Relaxed structures from a DFT study of the etch step (*O)3SnF + H2O(g) → (*O)2SnF(OH)···*OH (H2O adding across the Sn-O back bond; Sn in place of the reacting Si atom) on α-cristobalite SiO2(101) with 4.9 single silanols per nm²

They can include metastable forms, forms that only their symmetry keeps from distorting, and reference structures, such as a clean host or a free molecule. Many lattices were held, and may come from another functional. Learned potentials proposed many of the starting structures, and made any amorphous part.

A slab (1 F, 15 H, 63 O, 31 Si and 1 Sn atoms), relaxed in r2SCAN+rVV10 with the first 40 atoms held:
111
Lattice="12.8567 0 0 -2.0524 12.6918 0 0 0 20" pbc="T T F"
H 7.08 2.814 6
H 3.353 5.987 6
H -0.375 9.16 6
H 8.755 12.333 6
H 1.73 0.184 6.474
H 10.859 3.357 6.474
H 7.132 6.53 6.474
H 3.405 9.703 6.474
O 5.86 1.102 7.332
O 2.133 4.275 7.332
O 11.262 7.448 7.332
O 7.535 10.621 7.332
Si 6.589 2.542 7.355
Si 2.862 5.715 7.355
Si -0.866 8.888 7.355
Si 8.264 12.061 7.355
Si 2.254 0.295 7.843
O 9.267 0.518 7.774
Si 11.383 3.467 7.843
O 5.539 3.691 7.774
Si 7.656 6.64 7.843
O 1.812 6.864 7.774
Si 3.929 9.813 7.843
O 10.941 10.037 7.774
O 0 2.816 7.898
O 9.129 5.989 7.898
O 5.402 9.162 7.898
O 1.675 12.335 7.898
Si 5.232 0.017 8.345
O 2.383 1.84 8.29
Si 1.505 3.19 8.345
O 11.512 5.013 8.29
Si 10.634 6.363 8.345
O 7.785 8.186 8.29
Si 6.907 9.536 8.345
O 4.058 11.358 8.29
O 7.806 2.577 8.414
O 4.078 5.75 8.414
O 0.351 8.923 8.414
O 9.481 12.096 8.414
Si 9.106 1.718 8.856
O 10.409 2.674 8.865
Si 5.379 4.892 8.854
O 6.681 5.847 8.863
Si 1.65 8.065 8.851
O 2.954 9.02 8.868
Si 10.778 11.238 8.85
O -0.773 12.19 8.865
O 1.55 3.881 9.801
O 10.663 7.03 9.813
O 6.916 10.15 9.836
O 5.236 0.613 9.851
O 5.203 4.3 10.348
O 1.439 7.492 10.346
O 10.553 10.67 10.344
O 8.928 1.153 10.367
Si 4.44 0.446 11.246
O 0.171 2.191 11.205
Si 0.884 3.642 11.243
O 9.097 5.472 11.215
Si 9.967 6.836 11.25
O 5.59 8.347 11.234
Si 6.232 9.833 11.262
O 1.625 11.705 11.259
O 3.394 1.669 11.437
O -0.178 4.815 11.562
O 9.004 8.089 11.574
O 5.071 10.915 11.571
Si 9.51 1.477 11.855
Si 5.684 4.447 11.89
Si 1.924 7.687 11.879
Si 11.045 10.884 11.871
O 10.964 0.815 12.061
O 9.661 3.067 12.093
O 7.177 3.866 12.109
O 3.397 7.07 12.082
O -0.38 10.17 12.087
O -1.593 12.447 12.218
Si 12.511 1.151 12.34
Si 8.704 4.351 12.323
O 5.746 5.989 12.346
O 2.02 9.254 12.275
O 2.035 3.709 12.385
O 11.122 6.793 12.385
Si 4.948 7.391 12.389
O 7.371 9.99 12.409
Si 1.15 10.61 12.357
O 5.45 0.591 12.505
Si 3.295 2.73 12.671
Si -0.413 5.921 12.725
O 4.646 3.604 12.8
O 0.867 6.907 12.829
Si 8.722 9.161 12.757
O 9.96 10.2 12.857
Sn 5.007 12.299 12.913
O 8.525 0.844 12.966
O -0.119 1.822 13.806
O 8.928 4.976 13.81
O 5.066 8.103 13.836
O 1.373 11.335 13.803
O 2.905 1.946 14.048
H 0.796 1.788 14.129
H 9.838 4.936 14.141
O -0.771 5.182 14.132
H 3.356 1.109 14.219
H 5.946 8.25 14.204
O 8.405 8.406 14.159
H -0.371 4.32 14.298
H 8.776 7.529 14.305
H 1.542 10.774 14.565
F 4.81 11.588 14.663

A slab (1 F, 15 H, 63 O, 31 Si and 1 Sn atoms), relaxed in r2SCAN+rVV10 with the first 40 atoms held:
111
Lattice="12.8567 0 0 -2.0524 12.6918 0 0 0 22.5" pbc="T T F"
H 7.08 2.814 6
H 3.353 5.987 6
H -0.375 9.16 6
H 8.755 12.333 6
H 1.73 0.184 6.474
H 10.859 3.357 6.474
H 7.132 6.53 6.474
H 3.405 9.703 6.474
O 5.86 1.102 7.332
O 2.133 4.275 7.332
O 11.262 7.448 7.332
O 7.535 10.621 7.332
Si 6.589 2.542 7.355
Si 2.862 5.715 7.355
Si -0.866 8.888 7.355
Si 8.264 12.061 7.355
Si 2.254 0.295 7.843
O 9.267 0.518 7.774
Si 11.383 3.467 7.843
O 5.539 3.691 7.774
Si 7.656 6.64 7.843
O 1.812 6.864 7.774
Si 3.929 9.813 7.843
O 10.941 10.037 7.774
O 0 2.816 7.898
O 9.129 5.989 7.898
O 5.402 9.162 7.898
O 1.675 12.335 7.898
Si 5.232 0.017 8.345
O 2.383 1.84 8.29
Si 1.505 3.19 8.345
O 11.512 5.013 8.29
Si 10.634 6.363 8.345
O 7.785 8.186 8.29
Si 6.907 9.536 8.345
O 4.058 11.358 8.29
O 7.806 2.577 8.414
O 4.078 5.75 8.414
O 0.351 8.923 8.414
O 9.481 12.096 8.414
Si 10.778 11.238 8.85
Si 9.106 1.718 8.855
O 10.409 2.674 8.865
Si 5.379 4.892 8.854
O 6.681 5.847 8.863
Si 1.649 8.065 8.851
O 2.954 9.02 8.867
O -0.773 12.19 8.865
O 1.553 3.882 9.8
O 10.666 7.031 9.813
O 6.914 10.152 9.836
O 5.241 0.614 9.85
O 5.204 4.3 10.348
O 1.44 7.491 10.346
O 10.552 10.669 10.344
O 8.93 1.151 10.366
Si 4.448 0.446 11.247
O 0.18 2.19 11.206
Si 0.891 3.641 11.244
O 9.103 5.473 11.214
Si 9.973 6.836 11.25
O 5.596 8.35 11.24
Si 6.236 9.836 11.266
O 1.634 11.704 11.256
O 3.401 1.668 11.437
O -0.171 4.814 11.565
O 9.01 8.088 11.576
O 5.078 10.918 11.584
Si 9.517 1.476 11.851
Si 5.689 4.446 11.889
Si 1.93 7.686 11.878
Si 11.051 10.882 11.868
O 10.97 0.814 12.055
O 9.669 3.067 12.086
O 7.184 3.864 12.102
O 3.403 7.069 12.079
O -0.372 10.167 12.076
O -1.585 12.445 12.216
Si 12.518 1.148 12.337
Si 8.71 4.349 12.319
O 5.753 5.988 12.346
O 2.028 9.254 12.273
O 2.044 3.708 12.384
O 11.129 6.793 12.384
Si 4.953 7.389 12.39
O 7.381 9.993 12.408
Si 1.156 10.609 12.351
O 5.457 0.592 12.507
Si 3.302 2.728 12.671
Si -0.407 5.922 12.726
O 4.653 3.602 12.802
O 0.874 6.908 12.831
Si 8.73 9.162 12.758
O 9.97 10.197 12.859
Sn 5.015 12.305 12.924
O 8.535 0.848 12.968
O -0.116 1.818 13.805
O 8.932 4.97 13.808
O 5.07 8.096 13.841
O 1.374 11.334 13.798
O 2.911 1.944 14.048
H 0.8 1.784 14.128
H 9.841 4.929 14.14
O -0.765 5.185 14.134
H 3.36 1.106 14.217
H 5.949 8.241 14.21
O 8.412 8.409 14.161
H -0.365 4.322 14.3
H 8.784 7.532 14.307
H 1.526 10.773 14.563
F 4.819 11.605 14.679

A slab (1 F, 17 H, 64 O, 31 Si and 1 Sn atoms), relaxed in r2SCAN+rVV10 with the first 40 atoms held:
114
Lattice="12.8567 0 0 -2.0524 12.6918 0 0 0 22.5" pbc="T T F"
H 7.08 2.814 6
H 3.353 5.987 6
H -0.375 9.16 6
H 8.755 12.333 6
H 1.73 0.184 6.474
H 10.859 3.357 6.474
H 7.132 6.53 6.474
H 3.405 9.703 6.474
O 5.86 1.102 7.332
O 2.133 4.275 7.332
O 11.262 7.448 7.332
O 7.535 10.621 7.332
Si 6.589 2.542 7.355
Si 2.862 5.715 7.355
Si -0.866 8.888 7.355
Si 8.264 12.061 7.355
Si 2.254 0.295 7.843
O 9.267 0.518 7.774
Si 11.383 3.467 7.843
O 5.539 3.691 7.774
Si 7.656 6.64 7.843
O 1.812 6.864 7.774
Si 3.929 9.813 7.843
O 10.941 10.037 7.774
O 0 2.816 7.898
O 9.129 5.989 7.898
O 5.402 9.162 7.898
O 1.675 12.335 7.898
Si 5.232 0.017 8.345
O 2.383 1.84 8.29
Si 1.505 3.19 8.345
O 11.512 5.013 8.29
Si 10.634 6.363 8.345
O 7.785 8.186 8.29
Si 6.907 9.536 8.345
O 4.058 11.358 8.29
O 7.806 2.577 8.414
O 4.078 5.75 8.414
O 0.351 8.923 8.414
O 9.481 12.096 8.414
Si 10.779 11.241 8.846
Si 9.103 1.717 8.865
O 10.408 2.672 8.864
Si 5.377 4.892 8.856
O 6.68 5.847 8.865
Si 1.647 8.066 8.851
O 2.959 9.012 8.868
O -0.772 12.19 8.866
O 5.264 0.643 9.829
O 1.553 3.864 9.806
O 10.689 7.014 9.816
O 6.912 10.126 9.854
O 1.413 7.51 10.35
O 10.551 10.677 10.341
O 8.919 1.163 10.38
O 5.181 4.327 10.36
Si 4.524 0.41 11.243
O 0.123 2.173 11.187
Si 0.882 3.601 11.242
O 9.135 5.41 11.191
Si 10.002 6.773 11.246
O 1.777 11.632 11.215
O 5.628 8.324 11.299
Si 6.269 9.813 11.297
O 3.408 1.576 11.452
O -0.158 4.79 11.571
O 9.021 8.014 11.569
O 5.148 10.885 11.705
Si 9.452 1.447 11.894
Si 5.649 4.422 11.908
Si 1.909 7.686 11.879
Si 11.082 10.897 11.853
O 3.381 7.037 12.032
O -0.326 10.219 12.025
O 10.917 0.789 12.094
O 7.156 3.872 12.095
O 9.627 3.035 12.165
O -1.614 12.457 12.23
Si 12.465 1.148 12.338
Si 8.683 4.334 12.324
O 2.041 9.237 12.317
O 2.036 3.628 12.379
O 5.686 5.951 12.44
O 11.141 6.745 12.392
Si 4.918 7.365 12.39
O 7.469 9.911 12.422
Si 1.2 10.622 12.352
O 5.549 0.591 12.467
Si 3.29 2.641 12.673
Si -0.39 5.884 12.742
O 4.627 3.546 12.803
O 0.877 6.888 12.841
Si 8.845 9.082 12.762
O 10.037 10.16 12.843
O 8.463 0.823 12.997
Sn 4.987 12.212 13.127
O -0.154 1.849 13.793
O 8.86 5.027 13.793
O 5.07 8.154 13.819
H 6.912 10.579 13.814
O 1.282 11.347 13.804
H 3.184 0.945 14.133
H 0.761 1.804 14.115
O 2.897 1.866 14.054
H 9.761 5.018 14.148
O -0.72 5.132 14.147
H -0.428 4.215 14.234
H 8.532 7.427 14.233
O 8.675 8.381 14.208
H 2.161 11.388 14.223
O 6.313 11.074 14.436
H 4.739 7.691 14.594
F 3.844 11.653 14.625
H 5.773 10.396 14.872

A slab (1 F, 17 H, 64 O, 31 Si and 1 Sn atoms), relaxed in r2SCAN+rVV10 with the first 40 atoms held:
114
Lattice="12.8567 0 0 -2.0524 12.6918 0 0 0 22.5" pbc="T T F"
H 7.08 2.814 6
H 3.353 5.987 6
H -0.375 9.16 6
H 8.755 12.333 6
H 1.73 0.184 6.474
H 10.859 3.357 6.474
H 7.132 6.53 6.474
H 3.405 9.703 6.474
O 5.86 1.102 7.332
O 2.133 4.275 7.332
O 11.262 7.448 7.332
O 7.535 10.621 7.332
Si 6.589 2.542 7.355
Si 2.862 5.715 7.355
Si -0.866 8.888 7.355
Si 8.264 12.061 7.355
Si 2.254 0.295 7.843
O 9.267 0.518 7.774
Si 11.383 3.467 7.843
O 5.539 3.691 7.774
Si 7.656 6.64 7.843
O 1.812 6.864 7.774
Si 3.929 9.813 7.843
O 10.941 10.037 7.774
O 0 2.816 7.898
O 9.129 5.989 7.898
O 5.402 9.162 7.898
O 1.675 12.335 7.898
Si 5.232 0.017 8.345
O 2.383 1.84 8.29
Si 1.505 3.19 8.345
O 11.512 5.013 8.29
Si 10.634 6.363 8.345
O 7.785 8.186 8.29
Si 6.907 9.536 8.345
O 4.058 11.358 8.29
O 7.806 2.577 8.414
O 4.078 5.75 8.414
O 0.351 8.923 8.414
O 9.481 12.096 8.414
Si 9.106 1.721 8.837
Si 1.647 8.064 8.849
Si 10.778 11.238 8.847
O 10.409 2.674 8.869
Si 5.377 4.893 8.856
O 6.682 5.844 8.864
O 2.954 9.016 8.867
O -0.774 12.19 8.865
O 1.557 3.88 9.8
O 10.656 7.025 9.816
O 6.943 10.141 9.841
O 5.273 0.607 9.856
O 8.943 1.133 10.346
O 1.409 7.474 10.331
O 10.537 10.672 10.337
O 5.194 4.312 10.354
O 0.183 2.178 11.195
Si 0.913 3.624 11.248
O 1.728 11.645 11.244
Si 4.535 0.389 11.279
O 9.135 5.476 11.265
Si 10.002 6.843 11.277
O 5.582 8.401 11.273
Si 6.295 9.858 11.292
O 3.477 1.606 11.484
O -0.15 4.783 11.595
O 9.044 8.088 11.626
O 5.232 11.028 11.615
Si 9.57 1.489 11.778
Si 1.944 7.651 11.848
Si 11.088 10.875 11.843
Si 5.693 4.453 11.891
O 3.42 7.018 11.974
O -0.335 10.158 11.987
O 10.987 0.807 12.082
O 9.669 3.057 12.079
O 7.187 3.854 12.071
O -1.547 12.441 12.188
Si 12.555 1.134 12.333
Si 8.702 4.343 12.335
O 2.063 9.212 12.251
Si 1.184 10.567 12.334
O 2.076 3.658 12.373
O 5.772 5.997 12.355
O 11.182 6.79 12.38
Si 4.945 7.383 12.373
O 7.434 9.955 12.444
O 5.526 0.5 12.559
Si 3.341 2.692 12.685
Si -0.373 5.908 12.745
O 4.672 3.6 12.814
O 0.925 6.87 12.834
Si 8.805 9.169 12.816
O 8.516 0.806 12.88
O 10.034 10.216 12.867
Sn 4.868 12.02 13.234
H 8.793 0.89 13.812
O -0.09 1.793 13.805
O 1.274 11.223 13.823
O 8.857 4.86 13.859
O 5.094 8.007 13.86
H 0.826 1.776 14.131
O 2.936 1.931 14.073
H 4.602 8.821 14.055
H 3.308 1.05 14.207
H 9.744 5.091 14.169
O -0.736 5.193 14.16
F 3.894 10.534 14.155
H -0.355 4.325 14.333
O 8.7 8.491 14.277
H 2.059 10.924 14.306
H 7.91 7.978 14.472
O 5.632 12.493 14.977
H 5.354 11.875 15.662

A slab (1 F, 17 H, 64 O, 31 Si and 1 Sn atoms), relaxed in r2SCAN+rVV10 with the first 40 atoms held:
114
Lattice="12.8567 0 0 -2.0524 12.6918 0 0 0 22.5" pbc="T T F"
H 7.08 2.814 6
H 3.353 5.987 6
H -0.375 9.16 6
H 8.755 12.333 6
H 1.73 0.184 6.474
H 10.859 3.357 6.474
H 7.132 6.53 6.474
H 3.405 9.703 6.474
O 5.86 1.102 7.332
O 2.133 4.275 7.332
O 11.262 7.448 7.332
O 7.535 10.621 7.332
Si 6.589 2.542 7.355
Si 2.862 5.715 7.355
Si -0.866 8.888 7.355
Si 8.264 12.061 7.355
Si 2.254 0.295 7.843
O 9.267 0.518 7.774
Si 11.383 3.467 7.843
O 5.539 3.691 7.774
Si 7.656 6.64 7.843
O 1.812 6.864 7.774
Si 3.929 9.813 7.843
O 10.941 10.037 7.774
O 0 2.816 7.898
O 9.129 5.989 7.898
O 5.402 9.162 7.898
O 1.675 12.335 7.898
Si 5.232 0.017 8.345
O 2.383 1.84 8.29
Si 1.505 3.19 8.345
O 11.512 5.013 8.29
Si 10.634 6.363 8.345
O 7.785 8.186 8.29
Si 6.907 9.536 8.345
O 4.058 11.358 8.29
O 7.806 2.577 8.414
O 4.078 5.75 8.414
O 0.351 8.923 8.414
O 9.481 12.096 8.414
Si 10.778 11.24 8.847
Si 9.103 1.716 8.863
O 10.407 2.673 8.864
Si 5.378 4.891 8.854
O 6.68 5.848 8.864
Si 1.652 8.067 8.856
O 2.957 9.019 8.865
O -0.773 12.19 8.867
O 5.252 0.649 9.827
O 1.535 3.864 9.808
O 10.69 7.013 9.817
O 6.898 10.157 9.84
O 5.19 4.306 10.35
O 10.539 10.672 10.34
O 8.917 1.155 10.375
O 1.47 7.516 10.366
Si 4.489 0.45 11.234
O 0.101 2.199 11.217
Si 0.863 3.628 11.249
O 9.119 5.427 11.2
Si 9.986 6.789 11.24
O 5.589 8.35 11.236
O 1.712 11.687 11.219
Si 6.22 9.842 11.267
O 3.396 1.639 11.43
O 9.004 8.037 11.534
O -0.168 4.829 11.569
O 5.102 10.914 11.686
Si 9.442 1.449 11.889
Si 5.658 4.434 11.895
Si 1.926 7.735 11.908
Si 11.053 10.896 11.858
O -0.356 10.224 12.047
O 10.902 0.79 12.108
O 9.627 3.039 12.139
O 7.157 3.872 12.111
O 3.401 7.13 12.164
O -1.643 12.457 12.226
Si 8.687 4.336 12.326
O 2.027 9.297 12.309
Si 12.449 1.155 12.355
O 2.018 3.67 12.384
O 5.725 5.979 12.362
O 11.117 6.781 12.398
Si 4.967 7.397 12.402
O 7.422 9.948 12.394
Si 1.164 10.665 12.359
O 5.513 0.629 12.461
Si 3.28 2.689 12.667
Si -0.4 5.93 12.737
Si 8.78 9.102 12.718
O 4.616 3.594 12.802
O 0.861 6.938 12.836
O 10 10.146 12.842
O 8.439 0.838 12.988
Sn 4.948 12.243 13.11
O -0.163 1.828 13.819
O 8.906 5.005 13.8
O 5.247 8.114 13.847
H 6.85 10.593 13.812
O 1.244 11.39 13.81
O 2.889 1.897 14.039
H 3.194 0.981 14.12
H 0.757 1.792 14.129
H 9.808 4.933 14.147
O -0.742 5.187 14.145
O 8.429 8.362 14.126
H 6.122 7.915 14.209
H 2.121 11.418 14.235
H -0.363 4.311 14.29
H 8.839 7.507 14.304
O 6.253 11.091 14.431
F 3.804 11.689 14.609
H 5.686 10.427 14.857

A slab (1 F, 17 H, 64 O, 31 Si and 1 Sn atoms), relaxed in r2SCAN+rVV10 with the first 40 atoms held:
114
Lattice="12.8567 0 0 -2.0524 12.6918 0 0 0 22.5" pbc="T T F"
H 7.08 2.814 6
H 3.353 5.987 6
H -0.375 9.16 6
H 8.755 12.333 6
H 1.73 0.184 6.474
H 10.859 3.357 6.474
H 7.132 6.53 6.474
H 3.405 9.703 6.474
O 5.86 1.102 7.332
O 2.133 4.275 7.332
O 11.262 7.448 7.332
O 7.535 10.621 7.332
Si 6.589 2.542 7.355
Si 2.862 5.715 7.355
Si -0.866 8.888 7.355
Si 8.264 12.061 7.355
Si 2.254 0.295 7.843
O 9.267 0.518 7.774
Si 11.383 3.467 7.843
O 5.539 3.691 7.774
Si 7.656 6.64 7.843
O 1.812 6.864 7.774
Si 3.929 9.813 7.843
O 10.941 10.037 7.774
O 0 2.816 7.898
O 9.129 5.989 7.898
O 5.402 9.162 7.898
O 1.675 12.335 7.898
Si 5.232 0.017 8.345
O 2.383 1.84 8.29
Si 1.505 3.19 8.345
O 11.512 5.013 8.29
Si 10.634 6.363 8.345
O 7.785 8.186 8.29
Si 6.907 9.536 8.345
O 4.058 11.358 8.29
O 7.806 2.577 8.414
O 4.078 5.75 8.414
O 0.351 8.923 8.414
O 9.481 12.096 8.414
Si 5.381 4.893 8.843
Si 9.102 1.714 8.86
O 10.407 2.672 8.864
O 6.679 5.852 8.866
Si 1.653 8.066 8.852
O 2.955 9.021 8.867
Si 10.776 11.239 8.851
O -0.774 12.189 8.867
O 5.241 0.625 9.838
O 1.559 3.848 9.821
O 10.682 7.023 9.814
O 6.884 10.19 9.824
O 5.209 4.289 10.331
O 10.538 10.675 10.347
O 8.902 1.142 10.36
O 1.481 7.487 10.355
Si 4.463 0.42 11.234
O 0.188 2.129 11.216
O 9.188 5.379 11.197
Si 10.001 6.776 11.249
O 5.523 8.447 11.215
O 1.619 11.689 11.21
Si 0.908 3.576 11.267
Si 6.208 9.933 11.268
O 3.418 1.656 11.434
O -0.141 4.76 11.601
O 8.994 7.993 11.577
O 5.119 11.031 11.688
Si 9.486 1.378 11.861
Si 5.722 4.456 11.854
Si 1.941 7.697 11.894
Si 11.05 10.834 11.873
O 10.962 0.729 11.977
O -0.365 10.133 12.04
O 9.659 2.969 12.142
O 7.204 3.867 12.088
O 3.422 7.098 12.164
Si 12.483 1.087 12.326
Si 8.747 4.287 12.317
O 5.798 6.021 12.257
Si 4.989 7.407 12.328
O 2.041 9.262 12.283
Si 1.153 10.611 12.334
O -1.596 12.388 12.286
O 2.042 3.609 12.431
O 11.158 6.761 12.381
O 7.397 9.955 12.378
O 5.44 0.541 12.497
Si 3.367 2.705 12.672
Si -0.379 5.893 12.737
Si 8.717 9.099 12.726
O 4.676 3.648 12.785
O 0.895 6.889 12.83
O 9.986 10.096 12.85
O 8.566 0.706 12.982
Sn 4.94 12.296 13.201
O -0.226 1.782 13.799
O 8.953 4.952 13.793
O 5.3 8.064 13.819
O 1.372 11.232 13.822
H 1.158 12.164 13.949
O 3.155 1.906 14.087
H 9.855 4.902 14.143
H 6.237 7.985 14.083
O 8.329 8.336 14.122
O -0.729 5.173 14.158
H 5.039 9.581 14.174
H 0.612 1.634 14.252
H -0.368 4.289 14.295
H 8.782 7.504 14.309
O 5.051 10.555 14.442
H 3.972 1.731 14.571
F 6.512 0.231 14.982
H 4.596 10.713 15.279

A slab (1 F, 17 H, 64 O, 31 Si and 1 Sn atoms), relaxed in r2SCAN+rVV10 with the first 40 atoms held:
114
Lattice="12.8567 0 0 -2.0524 12.6918 0 0 0 22.5" pbc="T T F"
H 7.08 2.814 6
H 3.353 5.987 6
H -0.375 9.16 6
H 8.755 12.333 6
H 1.73 0.184 6.474
H 10.859 3.357 6.474
H 7.132 6.53 6.474
H 3.405 9.703 6.474
O 5.86 1.102 7.332
O 2.133 4.275 7.332
O 11.262 7.448 7.332
O 7.535 10.621 7.332
Si 6.589 2.542 7.355
Si 2.862 5.715 7.355
Si -0.866 8.888 7.355
Si 8.264 12.061 7.355
Si 2.254 0.295 7.843
O 9.267 0.518 7.774
Si 11.383 3.467 7.843
O 5.539 3.691 7.774
Si 7.656 6.64 7.843
O 1.812 6.864 7.774
Si 3.929 9.813 7.843
O 10.941 10.037 7.774
O 0 2.816 7.898
O 9.129 5.989 7.898
O 5.402 9.162 7.898
O 1.675 12.335 7.898
Si 5.232 0.017 8.345
O 2.383 1.84 8.29
Si 1.505 3.19 8.345
O 11.512 5.013 8.29
Si 10.634 6.363 8.345
O 7.785 8.186 8.29
Si 6.907 9.536 8.345
O 4.058 11.358 8.29
O 7.806 2.577 8.414
O 4.078 5.75 8.414
O 0.351 8.923 8.414
O 9.481 12.096 8.414
Si 5.381 4.893 8.848
Si 1.648 8.063 8.842
Si 10.777 11.239 8.848
Si 9.106 1.717 8.859
O 10.409 2.676 8.863
O 6.68 5.851 8.865
O 2.951 9.019 8.87
O -0.772 12.187 8.868
O 1.559 3.873 9.805
O 10.684 7.024 9.814
O 6.9 10.177 9.832
O 5.226 0.593 9.859
O 5.207 4.309 10.343
O 1.428 7.45 10.321
O 10.55 10.662 10.343
O 8.929 1.145 10.357
O 0.243 2.12 11.197
Si 0.913 3.591 11.248
O 9.192 5.369 11.183
Si 10.002 6.766 11.246
O 5.521 8.439 11.201
Si 4.473 0.428 11.279
Si 6.226 9.916 11.279
O 1.635 11.686 11.293
O 3.434 1.668 11.462
O -0.173 4.741 11.582
O 8.997 7.982 11.579
O 5.165 11.035 11.705
Si 1.924 7.638 11.843
Si 9.505 1.378 11.862
Si 5.717 4.471 11.871
Si 11.031 10.832 11.874
O 10.998 0.768 11.991
O 7.198 3.88 12.092
O 3.405 7.035 12.051
O -0.387 10.114 12.086
O 9.649 2.971 12.161
O 2.039 9.213 12.21
Si 12.526 1.102 12.325
Si 8.743 4.292 12.318
O 5.797 6.036 12.289
Si 4.951 7.402 12.3
Si 1.142 10.552 12.321
O -1.588 12.38 12.276
O 2.055 3.68 12.394
O 11.157 6.751 12.382
O 7.394 9.91 12.411
O 5.441 0.54 12.553
Si 3.347 2.743 12.682
Si -0.39 5.866 12.73
Si 8.726 9.065 12.75
O 4.673 3.659 12.798
O 0.892 6.86 12.816
O 8.591 0.663 12.947
O 9.973 10.098 12.852
Sn 4.947 12.281 13.23
O -0.129 1.798 13.788
O 8.951 4.988 13.781
O 5.073 8.118 13.782
O 1.386 11.128 13.853
H 4.32 9.641 13.984
H 0.775 1.762 14.136
O 3.005 2.008 14.097
H 9.842 4.911 14.151
O -0.726 5.146 14.151
H 8.726 7.394 14.245
H 5.966 8.143 14.161
O 8.405 8.3 14.152
O 4.063 10.563 14.244
H -0.385 4.252 14.279
H 3.084 10.645 14.277
H 3.683 1.411 14.433
H 0.713 10.914 14.506
F 6.869 0.221 15.041

A slab (1 F, 17 H, 64 O, 31 Si and 1 Sn atoms), relaxed in r2SCAN+rVV10 with the first 40 atoms held:
114
Lattice="12.8567 0 0 -2.0524 12.6918 0 0 0 22.5" pbc="T T F"
H 7.08 2.814 6
H 3.353 5.987 6
H -0.375 9.16 6
H 8.755 12.333 6
H 1.73 0.184 6.474
H 10.859 3.357 6.474
H 7.132 6.53 6.474
H 3.405 9.703 6.474
O 5.86 1.102 7.332
O 2.133 4.275 7.332
O 11.262 7.448 7.332
O 7.535 10.621 7.332
Si 6.589 2.542 7.355
Si 2.862 5.715 7.355
Si -0.866 8.888 7.355
Si 8.264 12.061 7.355
Si 2.254 0.295 7.843
O 9.267 0.518 7.774
Si 11.383 3.467 7.843
O 5.539 3.691 7.774
Si 7.656 6.64 7.843
O 1.812 6.864 7.774
Si 3.929 9.813 7.843
O 10.941 10.037 7.774
O 0 2.816 7.898
O 9.129 5.989 7.898
O 5.402 9.162 7.898
O 1.675 12.335 7.898
Si 5.232 0.017 8.345
O 2.383 1.84 8.29
Si 1.505 3.19 8.345
O 11.512 5.013 8.29
Si 10.634 6.363 8.345
O 7.785 8.186 8.29
Si 6.907 9.536 8.345
O 4.058 11.358 8.29
O 7.806 2.577 8.414
O 4.078 5.75 8.414
O 0.351 8.923 8.414
O 9.481 12.096 8.414
Si 10.78 11.241 8.847
Si 9.103 1.717 8.864
O 10.408 2.672 8.864
Si 5.377 4.891 8.855
O 6.68 5.847 8.865
Si 1.647 8.066 8.851
O 2.959 9.012 8.868
O -0.771 12.191 8.866
O 5.262 0.639 9.832
O 1.552 3.866 9.805
O 10.693 7.016 9.815
O 6.911 10.124 9.856
O 1.411 7.51 10.35
O 10.555 10.68 10.343
O 8.918 1.166 10.378
O 5.179 4.324 10.357
Si 4.52 0.408 11.246
O 0.126 2.172 11.185
Si 0.881 3.602 11.24
O 9.126 5.417 11.183
Si 10 6.776 11.242
O 1.771 11.632 11.221
O 5.612 8.325 11.293
Si 6.264 9.81 11.299
O 3.406 1.576 11.453
O -0.161 4.788 11.569
O 9.023 8.021 11.56
O 5.149 10.89 11.707
Si 9.452 1.458 11.89
Si 5.648 4.42 11.904
Si 1.903 7.683 11.88
Si 11.077 10.901 11.857
O 3.374 7.032 12.037
O -0.332 10.222 12.038
O 10.913 0.796 12.092
O 7.156 3.872 12.09
O 9.631 3.047 12.156
O -1.62 12.461 12.237
Si 12.462 1.153 12.338
Si 8.681 4.341 12.316
O 2.036 9.235 12.318
O 2.036 3.632 12.376
O 5.683 5.95 12.432
O 11.134 6.741 12.391
Si 4.911 7.363 12.387
O 7.458 9.895 12.43
Si 1.196 10.62 12.359
O 5.544 0.592 12.472
Si 3.289 2.643 12.673
Si -0.396 5.88 12.742
O 4.629 3.543 12.801
O 0.869 6.887 12.84
Si 8.843 9.079 12.761
O 10.024 10.169 12.843
O 8.455 0.848 12.993
Sn 4.993 12.222 13.123
O -0.162 1.86 13.791
O 8.856 5.036 13.785
O 5.071 8.15 13.815
H 6.908 10.57 13.831
O 1.284 11.343 13.812
H 3.183 0.951 14.137
H 0.753 1.813 14.116
O 2.892 1.871 14.054
H 9.756 5.028 14.142
O -0.725 5.125 14.145
H -0.446 4.203 14.222
H 8.521 7.419 14.223
O 8.695 8.369 14.204
H 2.166 11.381 14.227
O 6.334 11.105 14.443
H 4.726 7.699 14.59
F 3.859 11.646 14.622
H 5.788 10.466 14.926
